Relaxed structures from a DFT study of interstitial H in amorphous In-Ga-Zn oxide (In:Ga:Zn = 5:1:3)

They can include metastable forms and reference structures, such as a clean host or a free molecule. Learned potentials proposed many of the starting structures, and made any amorphous part.

A periodic cell (Ga8HIn40O96Zn24, charge -1), relaxed in r2SCAN:
169
Lattice="12.9703 0 0 0 12.9703 0 0 0 12.9703" pbc="T T T"
O 11.703 9.633 0.034
Ga 4.861 8.308 0.06
O 7.692 1.004 0.225
O 10.835 3.494 0.244
In 3.67 5.03 0.167
O 3.379 2.868 0.302
O 3.519 9.507 0.325
O 12.768 12.14 0.512
O 5.444 12.062 0.716
In 6.17 2.867 0.777
Zn 0.844 0.684 0.943
In 9.174 2.297 0.878
O 9.164 11.303 0.892
O 0.977 7.813 0.989
O 9.674 8.044 1.215
O 5.581 4.945 1.261
In 7.389 12.278 1.421
O 0.739 2.593 1.539
In 7.266 6.262 1.551
O 5.818 7.839 1.606
In 11.028 12.231 1.554
O 12.252 5.704 1.711
Zn 12.117 3.721 1.812
O 9.241 5.486 1.82
In 12.759 9.426 1.827
O 10.463 1.146 1.95
O 2.486 0.406 2.212
O 3.006 4.958 2.235
Zn 3.042 9.369 2.201
O 5.081 1.863 2.321
In 2.856 2.667 2.345
O 7.753 3.005 2.32
In 9.209 9.732 2.325
O 1.457 10.423 2.375
In 4.398 12.518 2.413
In 1.222 6.372 2.604
In 10.622 6.861 2.807
O 7.324 10.496 2.859
O 11.1 10.571 2.856
O 2.937 7.581 3.093
O 7.89 0.23 3.243
In 4.704 6.008 3.184
Zn 5.856 9.208 3.185
O 4.321 10.493 3.284
O 12.41 7.932 3.353
O 12.449 12.938 3.442
O 11.071 3.475 3.493
In 1.348 12.073 3.518
In 8.934 4.35 3.611
O 7 5.735 3.623
Zn 11.209 1.57 3.721
In 6.69 1.85 3.812
O 9.181 8.263 3.786
O 0.836 4.876 4.037
O 5.234 12.916 4.292
O 2.775 2.661 4.423
O 5.313 7.785 4.455
Zn 11.994 4.731 4.704
O 10.216 5.788 4.655
In 7.727 11.761 4.683
O 8.239 3.013 4.979
O 0.181 10.352 5.05
In 11.532 11.794 5.004
Ga 2.273 4.343 5.056
O 3.791 5.445 5.061
Ga 12.754 8.54 5.105
O 2.599 12.297 5.146
Zn 6.964 6.957 5.18
In 3.189 7.816 5.159
Ga 9.501 8.969 5.423
O 9.626 10.844 5.429
In 4.564 11.129 5.419
O 10.737 0.851 5.464
In 3.836 1.174 5.499
O 1.111 7.418 5.616
O 6.547 10.357 5.621
O 5.719 2.266 5.663
O 11.12 8.326 6.045
O 3.127 9.745 6.101
Zn 9.296 1.911 6.252
Zn 6.941 3.78 6.269
O 8.125 0.053 6.362
O 8.127 8.097 6.393
O 12.183 5.282 6.566
O 6.523 5.607 6.654
In 1.494 11.23 6.659
O 12.706 12.418 6.722
In 10.486 6.454 6.835
O 1.838 4.402 6.865
O 5.053 12.53 7.001
O 3.364 7.163 7.145
Ga 7.083 9.519 7.202
In 6.529 1.001 7.295
Zn 11.825 1.057 7.298
O 2.894 1.187 7.284
In 4.49 5.509 7.306
Zn 9.303 11.898 7.381
O 7.851 2.591 7.548
In 1.288 6.358 7.572
O 10.646 2.659 7.749
H 0.338 10.273 7.886
Zn 2.523 2.908 7.988
O 4.451 3.615 8.011
In 12.377 3.813 8.021
O 9.232 5.361 8.047
In 3.356 9.044 8.129
O 5.539 9.353 8.084
O 8.526 10.307 8.095
O 0.485 2.101 8.208
O 1.297 8.271 8.375
O 2.804 11.267 8.412
O 10.68 12.629 8.5
In 7.351 6.115 8.597
Zn 12.339 11.462 8.587
In 3.928 0.095 8.743
O 10.972 7.55 8.834
In 9.018 3.359 9.101
O 5.357 6.64 9.128
O 12.766 5.474 9.187
O 5.84 1.105 9.292
In 9.632 9.077 9.348
O 2.498 5.507 9.444
O 7.834 7.9 9.563
O 7.128 4.271 9.736
In 12.895 8.478 9.828
Zn 5.574 8.579 9.846
O 3.108 1.822 9.935
In 5.152 3.125 9.873
O 11.5 10.053 9.863
Zn 10.974 6.006 9.966
O 0.578 12.192 10.084
Ga 10.345 0.429 10.17
In 0.815 1.373 10.177
O 8.828 1.467 10.17
O 3.626 9.108 10.19
Zn 3.974 6.25 10.418
In 2.432 10.889 10.468
O 11.722 1.501 10.59
O 10.168 4.383 10.613
Ga 1.119 5.283 10.633
O 0.464 3.487 10.926
O 3.994 12.197 11.019
In 7.115 0.773 11.105
O 0.616 7.064 11.198
O 4.845 4.647 11.334
O 7.165 11.707 11.329
Zn 11.543 3.183 11.409
O 0.998 9.749 11.359
Zn 7.655 8.081 11.522
O 9.244 9.21 11.49
O 10.434 12.154 11.506
Zn 6.772 4.906 11.558
In 12.347 11.197 11.636
O 5.56 2.011 11.821
O 6.003 9.081 11.776
In 3.626 1.167 11.928
Zn 5.411 11.07 11.948
Zn 8.886 11.115 11.884
O 10.927 6.679 11.98
O 1.572 1.103 12.158
O 3.78 6.994 12.278
Zn 2.065 8.318 12.332
O 7.745 6.4 12.419
O 7.93 3.705 12.649
O 1.602 5.116 12.558
In 9.572 5.141 12.633
Ga 10.48 8.373 12.585
Zn 1.341 3.156 12.697
Zn 12.896 6.43 12.939

A periodic cell (Ga8HIn40O96Zn24, charge -1), relaxed in HSE06:
169
Lattice="12.9703 0 0 0 12.9703 0 0 0 12.9703" pbc="T T T"
O 11.74 9.626 0.036
In 3.709 5.01 0.119
Ga 4.845 8.278 0.064
O 7.686 0.979 0.222
O 3.378 2.863 0.287
O 10.849 3.49 0.254
O 3.505 9.467 0.35
O 12.751 12.186 0.486
In 6.233 2.776 0.735
In 9.206 2.256 0.832
O 5.488 12.006 0.763
Zn 0.887 0.689 0.915
O 5.69 4.817 0.944
O 9.162 11.287 0.902
O 0.97 7.811 0.999
O 9.748 8.053 1.235
In 7.412 12.267 1.448
O 0.783 2.604 1.537
In 7.197 6.158 1.555
O 5.729 7.753 1.639
In 11.04 12.203 1.55
O 12.261 5.704 1.726
Zn 12.159 3.723 1.793
O 9.202 5.485 1.849
In 12.743 9.401 1.857
O 10.42 1.091 1.962
O 2.498 0.41 2.215
O 3.12 5.029 2.206
Zn 3.015 9.401 2.217
O 5.112 1.86 2.294
In 2.899 2.689 2.321
O 7.811 2.975 2.304
In 9.216 9.713 2.332
O 1.415 10.439 2.388
In 4.405 12.532 2.396
In 1.23 6.387 2.593
In 10.61 6.855 2.814
O 11.097 10.554 2.838
O 7.35 10.475 2.883
In 4.639 6.151 3.245
O 2.872 7.63 3.164
Zn 5.837 9.233 3.197
O 7.828 0.211 3.274
O 4.306 10.524 3.285
O 12.405 7.914 3.376
O 11.137 3.428 3.482
In 1.358 12.092 3.514
O 12.447 12.898 3.458
In 9.082 4.234 3.563
O 6.763 5.756 3.58
Zn 11.221 1.521 3.716
In 6.697 1.877 3.794
O 9.184 8.248 3.786
O 0.872 4.9 4.013
O 5.153 12.953 4.282
O 2.809 2.717 4.384
O 5.253 7.88 4.524
O 10.225 5.745 4.612
Zn 12.031 4.736 4.681
In 7.763 11.749 4.706
O 8.265 3.027 4.965
In 11.539 11.78 5.031
Ga 2.274 4.369 5.073
O 3.754 5.503 5.106
Ga 12.72 8.51 5.136
O 0.142 10.315 5.086
Zn 6.898 6.966 5.17
In 3.128 7.866 5.219
O 2.553 12.305 5.163
Ga 9.478 8.95 5.425
O 9.634 10.824 5.419
In 4.542 11.17 5.41
O 10.736 0.838 5.47
In 3.829 1.212 5.46
O 5.741 2.277 5.634
O 6.523 10.424 5.643
O 1.081 7.418 5.695
O 11.077 8.274 6.05
O 3.123 9.786 6.136
Zn 9.301 1.916 6.27
Zn 6.968 3.795 6.251
O 8.129 0.046 6.384
O 8.07 8.126 6.36
O 12.133 5.227 6.545
O 6.538 5.62 6.655
In 1.47 11.213 6.664
O 12.69 12.394 6.736
In 10.489 6.415 6.849
O 1.786 4.405 6.867
O 5.038 12.563 6.983
O 2.914 1.268 7.233
O 3.376 7.202 7.182
Ga 7.068 9.541 7.193
In 6.523 1.012 7.262
Zn 11.817 1.045 7.311
In 4.522 5.563 7.281
Zn 9.289 11.891 7.42
O 7.838 2.599 7.552
In 1.333 6.366 7.635
O 10.637 2.665 7.767
H 0.364 10.258 7.91
Zn 2.543 2.956 8.004
O 4.458 3.683 8.003
In 12.387 3.801 7.999
O 9.197 5.357 8.02
O 5.547 9.385 8.106
O 8.542 10.274 8.092
O 0.455 2.081 8.217
In 3.376 9.088 8.156
O 1.337 8.277 8.426
O 2.788 11.322 8.421
O 10.675 12.63 8.516
In 7.351 6.113 8.622
Zn 12.338 11.46 8.61
In 3.899 0.141 8.685
O 10.968 7.539 8.843
In 9.015 3.364 9.106
O 5.37 6.666 9.115
O 12.772 5.457 9.16
O 5.827 1.12 9.255
O 2.472 5.513 9.435
In 9.632 9.05 9.36
O 7.844 7.883 9.59
In 5.229 3.141 9.812
O 7.148 4.288 9.77
In 12.912 8.502 9.833
O 3.075 1.808 9.884
Zn 5.593 8.599 9.861
O 11.497 10.033 9.873
Zn 11.018 6.013 9.998
O 0.563 12.197 10.106
Ga 10.342 0.427 10.182
In 0.788 1.373 10.177
O 8.819 1.457 10.163
O 3.658 9.183 10.197
Zn 3.981 6.225 10.379
In 2.437 10.929 10.471
O 11.711 1.494 10.623
O 10.175 4.393 10.603
Ga 1.11 5.286 10.635
O 0.456 3.498 10.928
In 7.111 0.751 11.076
O 3.984 12.214 11.067
O 4.807 4.612 11.245
O 0.579 7.058 11.189
O 1.016 9.764 11.345
O 7.165 11.7 11.307
Zn 11.535 3.195 11.398
Zn 7.668 8.053 11.55
O 9.257 9.191 11.503
O 10.43 12.134 11.496
Zn 6.725 4.864 11.648
In 12.348 11.193 11.642
O 5.574 1.991 11.783
O 6.014 9.059 11.817
In 3.625 1.209 11.861
Zn 8.882 11.101 11.891
O 10.923 6.665 12.008
Zn 5.415 11.075 11.959
O 1.586 1.124 12.13
O 3.788 6.978 12.242
Zn 2.06 8.329 12.339
O 1.623 5.123 12.547
O 7.757 6.376 12.451
O 8.013 3.64 12.604
In 9.566 5.128 12.641
Ga 10.507 8.373 12.59
Zn 1.36 3.165 12.684
Zn 12.899 6.424 12.945

A periodic cell (Ga8HIn40O96Zn24, charge -1), relaxed in r2SCAN:
169
Lattice="12.9703 0 0 0 12.9703 0 0 0 12.9703" pbc="T T T"
Ga 4.903 8.284 0.05
In 3.708 5.007 0.146
O 7.691 1.097 0.243
O 10.858 3.481 0.237
O 3.411 2.846 0.317
O 3.614 9.561 0.288
O 12.702 12.192 0.619
O 5.212 12.357 0.581
In 6.217 2.855 0.792
In 9.233 2.285 0.936
O 9.201 11.349 0.93
Zn 0.837 0.71 0.972
O 1.005 7.806 0.961
O 9.737 8.082 1.132
O 5.606 4.918 1.205
In 7.295 12.243 1.19
O 0.767 2.621 1.538
In 7.277 6.246 1.567
O 5.772 7.762 1.614
O 12.273 5.703 1.668
Zn 12.13 3.719 1.802
O 9.246 5.476 1.799
In 12.732 9.379 1.757
In 11.025 12.211 1.814
O 10.532 1.178 2.068
Zn 3.018 9.375 2.148
O 3.017 4.956 2.219
O 2.449 0.422 2.276
O 7.811 3.042 2.338
In 9.11 9.711 2.316
O 5.092 1.918 2.387
In 2.884 2.678 2.375
O 1.417 10.392 2.351
In 4.373 12.552 2.434
In 1.216 6.37 2.592
O 7.128 10.478 2.572
In 10.635 6.847 2.712
O 11.108 10.359 2.737
O 7.785 0.213 3.051
O 2.901 7.596 3.067
In 4.68 5.988 3.162
Zn 5.779 9.174 3.152
O 4.262 10.514 3.244
O 12.419 7.897 3.342
O 11.092 3.534 3.486
O 8.907 7.963 3.527
In 1.312 12.016 3.522
In 8.959 4.381 3.634
O 6.907 5.642 3.615
O 12.41 12.865 3.648
Zn 11.333 1.636 3.809
In 6.77 1.882 3.804
O 0.841 4.879 4.035
O 5.294 12.855 4.297
O 5.245 7.756 4.429
O 2.805 2.674 4.469
In 7.407 11.789 4.485
O 9.056 10.383 4.648
Zn 11.997 4.792 4.704
O 10.22 5.832 4.656
O 8.299 3.037 5.02
H 9.823 10.893 5.02
Ga 2.248 4.347 5.09
O 3.738 5.476 5.076
In 3.135 7.78 5.136
Ga 12.69 8.59 5.074
O 2.638 12.316 5.106
Zn 6.806 6.824 5.187
Ga 9.287 8.594 5.175
O 0.261 10.376 5.178
In 4.521 11.104 5.389
In 11.614 11.934 5.438
In 3.897 1.176 5.522
O 6.435 10.26 5.492
O 1.045 7.455 5.62
O 11.082 1.246 5.691
O 5.796 2.187 5.685
O 10.97 8.346 5.908
O 3.139 9.711 6.091
O 8.165 12.899 6.172
Zn 9.481 2.103 6.331
Zn 6.957 3.709 6.336
O 7.987 7.978 6.353
O 12.204 5.358 6.567
In 1.64 11.209 6.643
O 6.437 5.515 6.679
O 1.79 4.429 6.904
In 10.491 6.471 6.862
O 5.089 12.489 6.997
Ga 7.087 9.546 7.087
Zn 9.525 11.904 7.148
O 12.956 12.339 7.117
O 3.309 7.178 7.151
In 6.671 0.87 7.272
O 2.926 1.134 7.296
In 4.41 5.499 7.37
Zn 11.948 1.154 7.489
O 7.951 2.502 7.567
In 1.244 6.494 7.573
Zn 2.52 2.867 7.946
O 8.616 10.322 7.863
O 10.717 2.813 7.95
O 4.399 3.592 8.042
In 12.49 3.894 8.009
O 9.19 5.385 8.021
In 3.422 9.043 8.124
O 5.588 9.435 8.074
O 0.558 2.147 8.282
O 1.213 8.558 8.256
O 2.806 11.224 8.406
O 10.66 12.811 8.495
In 7.329 6.148 8.561
In 3.997 0.072 8.757
O 10.978 7.564 8.805
Zn 12.268 11.609 8.761
O 5.352 6.694 9.085
In 9.018 3.41 9.151
O 12.824 5.561 9.188
In 9.65 9.129 9.225
O 5.935 1.055 9.274
O 2.521 5.655 9.405
O 7.828 7.96 9.509
O 7.114 4.292 9.714
O 11.567 10.09 9.709
Zn 5.659 8.62 9.818
In 5.142 3.082 9.888
In 12.941 8.519 9.864
O 3.184 1.751 9.999
Zn 11.014 6.038 9.974
Ga 10.371 0.51 10.206
In 0.916 1.381 10.24
O 3.666 9.062 10.18
O 0.643 12.193 10.156
O 8.865 1.541 10.284
Zn 4.01 6.326 10.425
In 2.477 10.858 10.468
O 10.214 4.418 10.627
Ga 1.184 5.309 10.62
O 11.818 1.462 10.706
O 0.527 3.507 10.908
O 4.056 12.147 10.935
In 7.145 0.781 11.13
O 0.681 7.098 11.185
O 4.839 4.676 11.287
Zn 11.589 3.2 11.393
O 9.302 9.221 11.382
O 1.042 9.771 11.384
O 10.472 12.104 11.395
Zn 7.717 8.079 11.486
Zn 6.774 4.896 11.563
In 12.405 11.278 11.719
O 7.184 11.745 11.703
O 5.587 2.034 11.8
O 6.048 9.075 11.776
Zn 8.985 11.085 11.939
In 3.725 1.055 12.033
O 10.976 6.67 11.955
Zn 5.332 11.016 12.022
O 1.652 1.055 12.211
O 3.781 7.004 12.293
Zn 2.104 8.313 12.326
O 7.755 6.417 12.41
O 1.642 5.124 12.533
Ga 10.518 8.381 12.505
In 9.583 5.137 12.622
Zn 1.408 3.152 12.695
O 7.953 3.724 12.651
Zn 12.921 6.43 12.905
O 11.797 9.591 12.853

A periodic cell (Ga8HIn40O96Zn24, charge -1), relaxed in HSE06:
169
Lattice="12.9703 0 0 0 12.9703 0 0 0 12.9703" pbc="T T T"
In 3.739 4.996 0.098
Ga 4.864 8.281 0.05
O 7.721 1.014 0.215
O 10.88 3.486 0.246
O 3.404 2.851 0.287
O 3.522 9.475 0.333
O 12.71 12.221 0.608
In 6.284 2.76 0.736
O 5.393 12.165 0.655
O 5.741 4.802 0.845
Zn 0.883 0.717 0.941
In 9.268 2.239 0.856
O 9.194 11.303 0.923
O 0.973 7.797 0.992
O 9.814 8.097 1.188
In 7.371 12.236 1.314
O 0.818 2.624 1.54
In 7.202 6.156 1.575
O 5.695 7.707 1.628
O 12.268 5.698 1.703
Zn 12.175 3.713 1.786
O 9.204 5.471 1.823
In 12.704 9.36 1.801
In 11.037 12.187 1.784
O 10.504 1.13 2.052
O 2.495 0.408 2.247
O 3.13 4.995 2.183
Zn 2.97 9.381 2.187
O 5.14 1.891 2.327
In 2.941 2.693 2.341
O 7.87 2.997 2.302
In 9.121 9.687 2.36
O 1.366 10.393 2.399
In 4.403 12.522 2.391
In 1.188 6.387 2.608
In 10.613 6.833 2.742
O 11.093 10.374 2.744
O 7.172 10.456 2.652
O 7.812 0.211 3.136
O 2.826 7.614 3.15
Zn 5.765 9.185 3.147
In 4.583 6.128 3.231
O 4.245 10.518 3.243
O 12.402 7.89 3.383
O 11.176 3.467 3.477
In 1.334 12.053 3.503
In 9.136 4.239 3.565
O 6.658 5.669 3.557
O 8.902 7.946 3.566
O 12.423 12.832 3.665
Zn 11.343 1.566 3.806
In 6.784 1.904 3.777
O 0.877 4.881 4.018
O 5.265 12.863 4.264
O 2.857 2.711 4.421
O 5.179 7.848 4.494
O 10.246 5.765 4.609
In 7.429 11.789 4.554
Zn 12.038 4.776 4.701
O 9.058 10.368 4.691
O 8.318 3.055 4.99
Ga 2.254 4.349 5.106
O 3.698 5.523 5.127
Ga 12.664 8.562 5.125
H 9.825 10.869 5.057
O 2.618 12.319 5.103
Zn 6.749 6.842 5.163
In 3.072 7.833 5.207
Ga 9.258 8.582 5.215
O 0.243 10.331 5.244
In 4.508 11.126 5.37
In 3.913 1.192 5.475
O 6.416 10.312 5.543
In 11.629 11.9 5.459
O 5.816 2.199 5.637
O 11.068 1.252 5.695
O 1.014 7.436 5.697
O 10.936 8.282 5.926
O 3.138 9.755 6.131
O 8.159 12.896 6.228
Zn 6.978 3.739 6.294
O 7.928 7.991 6.349
Zn 9.479 2.121 6.35
O 12.161 5.298 6.563
In 1.635 11.225 6.644
O 6.445 5.535 6.666
O 1.763 4.428 6.906
In 10.498 6.433 6.89
O 5.069 12.539 6.959
Ga 7.076 9.557 7.11
O 12.957 12.326 7.133
In 6.658 0.905 7.247
O 2.931 1.198 7.225
O 3.32 7.219 7.195
Zn 9.531 11.882 7.173
In 4.434 5.543 7.324
Zn 11.932 1.145 7.477
O 7.928 2.539 7.561
In 1.282 6.494 7.639
O 8.63 10.284 7.878
O 10.7 2.824 7.968
Zn 2.529 2.896 7.962
O 4.405 3.653 8.018
In 12.478 3.887 8.02
O 9.146 5.38 7.988
O 5.589 9.467 8.107
In 3.436 9.089 8.157
O 0.529 2.144 8.278
O 1.24 8.564 8.297
O 2.789 11.281 8.422
O 10.664 12.807 8.513
In 7.321 6.151 8.577
In 3.961 0.121 8.69
O 10.95 7.55 8.812
Zn 12.258 11.607 8.782
O 5.357 6.713 9.066
O 5.898 1.1 9.225
In 9.013 3.428 9.157
O 12.816 5.559 9.176
In 9.639 9.104 9.254
O 2.479 5.68 9.405
O 7.822 7.943 9.548
O 11.557 10.07 9.718
In 5.237 3.124 9.805
O 7.132 4.319 9.759
Zn 5.672 8.633 9.838
O 3.12 1.765 9.906
In 12.964 8.554 9.88
Zn 11.046 6.066 10.021
Ga 10.361 0.509 10.212
In 0.859 1.388 10.222
O 3.694 9.15 10.194
O 0.622 12.204 10.178
O 8.855 1.541 10.254
Zn 4.015 6.291 10.384
In 2.49 10.908 10.488
O 10.211 4.444 10.624
Ga 1.165 5.326 10.631
O 11.788 1.481 10.717
O 0.51 3.53 10.906
O 4.045 12.204 10.981
In 7.146 0.766 11.077
O 4.787 4.629 11.197
O 0.641 7.107 11.192
Zn 11.574 3.227 11.38
O 9.309 9.204 11.413
O 1.056 9.796 11.372
O 7.221 11.722 11.404
O 10.482 12.108 11.409
Zn 7.715 8.062 11.525
Zn 6.717 4.863 11.674
In 12.406 11.275 11.732
O 5.6 2.004 11.761
O 6.047 9.073 11.819
In 3.679 1.17 11.893
Zn 5.44 11.069 11.94
Zn 8.967 11.096 11.916
O 10.968 6.668 12.002
O 1.636 1.101 12.168
O 3.803 6.98 12.248
O 7.776 6.398 12.448
Zn 2.079 8.318 12.35
O 1.648 5.14 12.53
Ga 10.533 8.392 12.535
O 8.046 3.635 12.593
In 9.573 5.126 12.635
Zn 1.402 3.177 12.686
Zn 12.905 6.428 12.926
O 11.822 9.595 12.877

A periodic cell (Ga8HIn40O96Zn24, charge -1), relaxed in r2SCAN:
169
Lattice="12.9703 0 0 0 12.9703 0 0 0 12.9703" pbc="T T T"
Ga 4.886 8.311 0.047
In 3.678 5.024 0.198
O 7.739 1.005 0.265
O 10.848 3.516 0.293
O 3.546 9.516 0.304
O 3.409 2.861 0.353
O 12.778 12.103 0.499
O 5.364 12.173 0.683
In 6.189 2.896 0.823
O 9.016 11.216 0.847
In 9.219 2.295 0.943
O 0.97 7.817 0.993
Zn 0.888 0.588 1.061
O 9.684 8.107 1.227
In 10.87 12.213 1.198
O 5.591 4.973 1.285
In 7.316 12.281 1.431
O 0.756 2.556 1.578
In 7.284 6.308 1.587
O 5.865 7.882 1.572
O 12.277 5.68 1.744
O 9.245 5.494 1.827
In 12.751 9.49 1.776
Zn 12.145 3.694 1.858
O 10.519 1.08 1.963
Zn 3.026 9.336 2.181
O 2.469 0.378 2.341
O 7.791 3.017 2.345
O 3.013 4.912 2.273
O 1.481 10.445 2.316
O 5.11 1.893 2.382
In 2.86 2.622 2.407
In 9.15 9.765 2.426
In 4.357 12.473 2.457
In 1.215 6.371 2.635
O 11.085 10.658 2.661
In 10.619 6.872 2.773
O 7.202 10.508 2.806
O 2.944 7.545 3.071
O 7.907 0.231 3.228
In 4.7 5.918 3.223
Zn 5.796 9.189 3.187
O 12.361 7.984 3.304
O 4.261 10.482 3.295
O 11.1 3.394 3.549
In 8.957 4.351 3.634
O 7.001 5.656 3.644
O 12.566 12.938 3.597
Zn 11.381 1.495 3.74
O 9.01 8.093 3.701
In 1.356 11.875 3.736
In 6.744 1.854 3.824
O 0.848 4.839 4.062
O 5.306 12.854 4.314
O 5.309 7.703 4.413
O 2.827 2.653 4.504
O 10.253 5.778 4.648
Zn 12.002 4.739 4.704
In 7.575 11.766 4.658
O 9.408 10.661 4.84
In 11.349 11.633 4.769
O 0.096 10.402 4.912
O 8.308 2.985 5.008
Ga 12.761 8.601 5.045
Ga 2.248 4.306 5.128
O 3.749 5.432 5.136
In 3.193 7.776 5.148
Zn 6.941 6.9 5.178
Ga 9.357 8.867 5.306
O 2.66 12.397 5.256
In 3.951 1.193 5.547
O 1.074 7.414 5.53
In 4.506 11.12 5.48
O 10.917 0.738 5.623
O 6.479 10.33 5.632
O 5.809 2.23 5.709
O 11.044 8.368 5.968
O 3.187 9.663 6.001
Zn 9.403 1.882 6.238
Zn 7.01 3.756 6.314
O 8.063 8.066 6.398
O 8.241 12.944 6.359
O 12.221 5.371 6.563
O 6.502 5.565 6.675
In 10.495 6.477 6.833
H 11.205 9.977 6.793
O 1.714 4.313 6.939
O 11.206 10.947 6.917
O 5.087 12.605 7.032
In 1.437 12.47 7.075
O 3.251 7.15 7.192
Ga 7.045 9.529 7.217
In 6.674 0.943 7.327
O 2.866 1.147 7.341
Zn 11.793 1.047 7.419
In 4.47 5.549 7.371
Zn 9.467 11.878 7.415
In 1.206 6.437 7.53
O 7.955 2.552 7.564
O 10.721 2.759 7.732
In 12.532 3.818 7.929
O 4.454 3.619 8.033
O 9.241 5.376 8.033
In 3.189 9.167 8.011
Zn 2.585 2.912 8.101
O 5.478 9.392 8.07
O 8.521 10.318 8.057
O 1.095 8.447 8.218
O 0.443 1.977 8.283
O 2.81 11.384 8.429
In 7.361 6.121 8.586
Zn 12.291 11.514 8.554
O 10.721 12.818 8.649
O 11.001 7.556 8.836
In 4.077 0.101 8.858
In 9.088 3.389 9.101
O 5.362 6.634 9.133
O 12.805 5.457 9.182
O 5.94 1.142 9.316
In 9.648 9.086 9.293
O 2.52 5.514 9.445
O 7.862 7.903 9.508
O 7.165 4.281 9.743
Zn 5.444 8.595 9.795
O 11.56 10.099 9.791
In 5.206 3.149 9.899
In 12.915 8.469 9.872
O 3.165 1.829 9.97
Zn 11.023 6.003 9.968
O 3.509 9.067 10.077
O 0.608 12.169 10.084
In 0.839 1.35 10.293
O 8.903 1.552 10.287
Ga 10.392 0.487 10.355
Zn 3.98 6.254 10.44
In 2.465 10.889 10.479
O 10.218 4.391 10.634
Ga 1.154 5.265 10.641
O 11.803 1.438 10.914
O 0.519 3.466 10.942
O 4.035 12.202 11.006
In 7.174 0.825 11.16
O 0.638 7.042 11.201
O 7.148 11.746 11.297
O 4.871 4.661 11.357
Zn 7.63 8.073 11.444
O 9.252 9.195 11.425
O 1.033 9.733 11.363
Zn 11.592 3.225 11.46
Zn 6.801 4.918 11.578
In 12.396 11.18 11.61
O 5.971 9.086 11.703
O 10.425 12.134 11.652
Zn 8.824 11.062 11.846
O 5.596 2.036 11.853
In 3.686 1.158 12.002
O 10.943 6.682 12.001
Zn 5.428 11.081 11.967
O 1.64 1.05 12.242
O 3.784 6.994 12.292
O 7.758 6.429 12.424
Zn 2.078 8.305 12.357
O 1.614 5.098 12.577
In 9.575 5.146 12.647
Ga 10.451 8.379 12.582
O 7.94 3.711 12.68
Zn 1.368 3.128 12.754
O 11.721 9.613 12.919
Zn 12.899 6.427 12.958
